Hexagonal Ca3TiCBi2 from first principles

This crystal was built from Ca3TiCAs2 (P-6m2; itself a randomly generated crystal) by replacing As by Bi.

How was it computed?
Structure relaxed by PBE in a DFT program. Relaxed separately: the machine-learned potential SevenNet-l3i5 and r2SCAN.

Computing times, on virtual CPUs of a shared Intel Xeon (Granite Rapids) server
Method | k-points | One run
PBE | 9×9×1 | 36 s on 1 CPU
r2SCAN | 9×9×1 | 68 s on 1 CPU
SevenNet-l3i5 | n/a | under 1 s on 1 CPU
One run is the wall time to compute the 14-atom cell from scratch, at fixed geometry with those k-points, plus any analysis of its bands, orbitals and charges, which differs between methods.

The density of states is a broadened average over interpolated bands, and can be 20% or more from the value at the Fermi level itself. The formation energy's elemental references include diamond-cubic C.

What does the calculation predict?
Property | Method and value
Formation energy (eV/atom) | PBE gives −0.256, SevenNet-l3i5 gives −0.389, r2SCAN gives −0.328
Volume per atom (Å³) | PBE gives 26.21, SevenNet-l3i5 gives 25.89, r2SCAN gives 25.98
Bulk modulus (GPa) | SevenNet-l3i5 gives 60
Density of states within 0.4 eV of E_F (states/eV per atom) | PBE gives 0.69, r2SCAN gives 0.58

It has no band gap in PBE, and the states at the Fermi level are mainly Ca d, Ti d and Bi p.

What is known of its stability?
At 0 K, SevenNet-l3i5 finds no imaginary vibration in a supercell of 56 atoms.

Where are the atoms?
The crystal is hexagonal, P-6m2 (No. 187), with a = 3.733 Å, c = 15.203 Å. Its sites are C 1e (2/3, 1/3, 0); Ca 2i (2/3, 1/3, 0.1685), 1d (1/3, 2/3, 1/2); Ti 1a (0, 0, 0); Bi 2g (0, 0, 0.3368).